Relaxed surfaces of Nb2Mo2O11 (P-1)

Miller indices refer to the conventional cell with roughly a = 3.8 Å, b = 4.0 Å, c = 13.9 Å, alpha = 90.1°, beta = 97.9°, gamma = 89.6°. A slab's termination, or an adsorbate's site, needn't be the most stable one. Unless it was free, the lattice is the bulk crystal's, which may come from another functional.

A (010) slab (6 Mo, 6 Nb and 33 O atoms), relaxed in r2SCAN+U:
45
Lattice="3.8712 0 0 -1.8573 13.7242 0 0 0 26.842" pbc="T T F"
O -0.163 1.826 7.267
O 1.978 8.131 7.254
Mo 3.613 1.823 8.927
Nb 1.977 8.183 8.946
O 1.872 1.833 9.232
O 0.002 3.74 9.238
O 2.011 10.135 9.194
O 2.008 13.634 9.21
O 1.98 5.973 9.32
O 0.044 7.618 9.258
O 0.148 11.881 9.535
Nb 0.05 5.554 9.744
Mo -1.578 11.885 9.795
O -0.099 1.793 11.329
O 1.995 8.166 11.32
O 0.06 5.513 11.48
O 2.144 11.876 11.496
Mo 3.623 1.797 13.034
Nb 2.002 8.149 13.075
O 1.896 1.809 13.272
O 0.03 3.638 13.425
O 0.069 7.652 13.369
O 2.045 10.019 13.417
O -1.827 13.691 13.421
O 2.006 6.005 13.473
O 0.18 11.848 13.57
Nb 0.073 5.508 13.766
Mo -1.547 11.861 13.808
O -0.068 1.781 15.345
O 2.015 8.145 15.362
O 0.08 5.491 15.522
O 2.174 11.865 15.513
Mo -0.218 1.772 17.047
Nb 2.025 8.104 17.098
O 1.927 1.776 17.307
O 0.095 7.685 17.522
O 0.067 0.023 17.632
O 0.065 3.522 17.648
O 2.031 6.04 17.584
O 2.074 9.918 17.604
O 0.203 11.824 17.61
Nb 0.098 5.474 17.896
Mo -1.538 11.834 17.915
O 0.097 5.526 19.588
O 2.239 11.832 19.575
